Relaxed structures from a DFT study of P on Si's site next to a vacancy of C in SiC (P63mc); 4H polytype, on the quasi-cubic site of C and the quasi-cubic site of Si

They can include metastable forms, forms that only their symmetry keeps from distorting, and reference structures, such as a clean host or a free molecule. Many lattices were held, and may come from another functional. Learned potentials proposed many of the starting structures, and made any amorphous part.

A supercell with the defect (79 C, 1 P and 79 Si atoms, charge +2, net moment 1 μB), relaxed in HSE06:
159
Lattice="-6.1558 10.6622 0 7.6948 -2.6655 -10.0772 -12.3116 -5.3311 0" pbc="T T T"
Si 0.003 -5.317 -10.062
Si 1.541 -2.66 -10.075
Si -6.17 -0.007 -10.063
Si -3.063 -0.007 -10.061
Si 0.006 -0.003 -10.074
Si -7.707 2.655 -10.064
Si -1.527 2.655 -10.06
Si -3.08 5.346 -10.061
Si 3.072 5.327 -10.075
Si -4.618 2.664 -10.048
C -6.155 -5.33 -8.217
C -3.077 -5.329 -8.193
C -7.696 -2.664 -8.194
C -4.615 -2.666 -8.193
C -1.538 -2.665 -8.188
C 1.54 -2.664 -8.186
C 4.618 -2.666 -8.194
C -9.234 0.001 -8.184
C -6.157 0.001 -8.18
C -3.077 -0.002 -8.18
C 0.003 0 -8.185
C 3.079 0.003 -8.194
C -10.773 2.665 -8.193
C -7.696 2.666 -8.18
C -4.618 2.666 -8.175
C -1.54 2.664 -8.18
C 1.538 2.666 -8.189
C -6.157 5.332 -8.179
C -3.079 5.334 -8.179
C -0.001 5.33 -8.188
Si -4.621 -6.218 -7.607
Si -6.157 -3.557 -7.608
Si -3.075 -3.552 -7.566
Si 0.001 -3.55 -7.555
Si -7.697 -0.889 -7.559
Si -4.619 -0.891 -7.558
Si -1.535 -0.89 -7.555
Si 1.542 -0.888 -7.562
Si 4.62 -0.886 -7.609
Si -9.237 1.776 -7.559
Si 0.002 1.775 -7.555
Si 3.075 1.779 -7.568
Si -7.698 4.443 -7.557
Si -1.54 4.442 -7.554
Si 1.537 4.442 -7.56
Si -3.078 7.113 -7.559
Si -0.001 7.105 -7.568
Si -6.159 1.776 -7.549
Si -3.078 1.774 -7.549
Si -4.619 4.446 -7.548
C -7.649 -6.193 -5.684
C -9.234 -3.553 -5.668
C -6.156 -3.604 -5.685
C -3.078 -3.554 -5.666
C -10.774 -0.888 -5.663
C -7.691 -0.9 -5.66
C -4.626 -0.906 -5.661
C -1.534 -0.89 -5.661
C 1.558 -0.887 -5.663
C -12.313 1.777 -5.667
C -9.244 1.788 -5.66
C -6.162 1.776 -5.656
C -3.084 1.771 -5.658
C 0 1.777 -5.662
C -7.715 4.444 -5.659
C -4.622 4.448 -5.657
C -1.543 4.442 -5.661
C -10.818 4.469 -5.683
C -6.154 7.111 -5.66
C -3.068 7.125 -5.661
P -6.157 -5.329 -5.132
Si -9.227 -5.316 -5.048
Si -7.705 -2.675 -5.049
Si -4.607 -2.677 -5.047
Si -1.532 -2.662 -5.041
Si -9.238 -0.001 -5.044
Si -6.156 -0.001 -5.037
Si -3.077 -0.007 -5.041
Si 0.008 0.002 -5.042
Si -13.835 2.665 -5.047
Si -10.788 2.663 -5.049
Si -7.698 2.667 -5.036
Si -4.618 2.667 -5.037
Si -1.542 2.663 -5.041
Si 1.535 2.668 -5.044
Si -9.24 5.346 -5.046
Si -6.163 5.335 -5.039
Si -3.077 5.338 -5.041
Si -0.003 5.326 -5.044
Si -4.613 8.001 -5.039
C -9.197 -5.341 -3.155
C -10.767 -2.668 -3.153
C -7.667 -2.688 -3.156
C -4.644 -2.695 -3.154
C -12.312 0.004 -3.153
C -9.229 0.002 -3.153
C -3.083 -0.014 -3.152
C 0.011 -0.005 -3.153
C -13.841 2.701 -3.155
C -10.78 2.698 -3.156
C -1.54 2.662 -3.152
C -9.272 5.321 -3.153
C -3.079 5.344 -3.152
C -7.699 7.992 -3.15
C -6.155 -0.003 -3.148
C -7.699 2.666 -3.148
C -4.617 2.667 -3.15
C -6.168 5.33 -3.149
C -4.615 7.998 -3.149
Si -10.771 -4.438 -2.517
Si -12.312 -1.78 -2.525
Si -9.242 -1.779 -2.513
Si -6.153 -1.767 -2.507
Si -3.071 -1.781 -2.515
Si -13.846 0.886 -2.516
Si -10.779 0.879 -2.514
Si -7.69 0.891 -2.515
Si -4.615 0.891 -2.52
Si -1.535 0.884 -2.526
Si -9.225 3.55 -2.506
Si -15.396 3.55 -2.509
Si -6.155 3.554 -2.518
Si -3.077 3.557 -2.525
Si -7.694 6.225 -2.512
Si -4.621 6.222 -2.519
Si -6.154 8.883 -2.518
Si -7.749 -4.409 -2.449
Si -12.31 3.488 -2.448
Si -10.716 6.252 -2.447
C -10.768 -4.445 -0.626
C -12.306 -1.776 -0.632
C -9.228 -1.778 -0.625
C -6.154 -1.776 -0.618
C -13.849 0.893 -0.625
C -10.769 0.892 -0.625
C -7.692 0.889 -0.622
C -4.615 0.889 -0.625
C -1.537 0.885 -0.633
C -15.39 3.553 -0.619
C -12.311 3.554 -0.596
C -9.232 3.553 -0.618
C -6.155 3.554 -0.624
C -3.077 3.557 -0.632
C -13.849 6.219 -0.597
C -10.774 6.219 -0.597
C -7.699 6.217 -0.622
C -4.619 6.22 -0.624
C -9.237 8.88 -0.624
C -6.157 8.881 -0.624
Si -10.771 -2.666 -0.008
Si -12.31 -0.001 -0.008
Si -9.229 0.001 0
Si -3.078 0 -0.011
Si -0.003 -0.005 -0.01
Si -4.617 2.667 -0.011
Si -1.539 2.664 -0.03
Si -6.156 5.328 -0.002
Si -3.082 5.33 -0.011
Si -7.697 7.994 0.001
